Triclinic Ag2Zn2In2Se3S3 from first principles

This crystal was modelled from AgCdInS3 (Cm; itself a constructed crystal) by replacing Cd by Zn, then replacing 50% of the S by Se in an ordered pattern.

How was it computed?
Structure relaxed by r2SCAN in our DFT code. Also run on that structure: the hybrid HSE06 (VASP). Relaxed separately: PBEsol (our DFT code).

Computing times, on virtual CPUs of a shared AMD EPYC server
Method | k-points | One run
r2SCAN (our DFT code) | 4×4×4 | 2.9 min on 1 CPU
PBEsol (our DFT code) | 4×4×4 | 1.9 min on 1 CPU
MS2 (VASP) | 4×4×4 | not given
mTASK (VASP) | 4×4×4 | not given
HSE06 (VASP) | 3×3×2 | not given
r2SCANh (our DFT code) | 3×3×3 | 3.3 min on 2 CPUs
One run is the wall time to compute the 12-atom cell from scratch, at fixed geometry with those k-points, plus any analysis of its bands, orbitals and charges, which differs between methods. Semilocal runs correct the energies, forces and stresses of r2SCANh (our DFT code) for a coarse k-mesh, and a single run's time leaves them out.

The formation energy's elemental references include the S8 molecule.

What does the calculation predict?
Band gap (eV): r2SCAN gives 0.64, HSE06 gives 1.26, PBEsol gives 0.13
Formation energy (eV/atom): r2SCAN gives −0.661, PBEsol gives −0.498
Volume per atom (Å³): r2SCAN gives 24.40, PBEsol gives 23.77
Bulk modulus (GPa): PBEsol gives 61

In r2SCAN the gap is nearly direct in this ordered cell; the valence edge is mainly Se p, S p and Ag d.

What is known of its stability?
At 0 K, r2SCAN finds no imaginary vibration at the zone centre. Its r2SCAN energy of mixing from AgZnInS3 and AgZnInSe3 in the Cm structure is +4 meV/atom.

Where are the atoms?
The crystal is triclinic (P1). Its primitive cell in POSCAR format:
Ag2Zn2In2Se3S3
1.0
-4.2994 -2.0233 -5.3231
-6.7942 2.0218 0.0016
2.4963 4.0474 -5.3257
Se S Ag Zn In
3 3 2 2 2
Direct
0.5526 0.7992 0.3786
0.0584 0.2987 0.8767
0.8684 0.119 0.3752
0.3821 0.608 0.888
0.687 0.9689 0.8573
0.1877 0.4742 0.3575
0.9974 0.977 0.9755
0.4626 0.5113 0.5129
0.3474 0.3407 0.0025
0.8426 0.8377 0.5024
0.6571 0.6778 0.9888
0.1568 0.1833 0.4866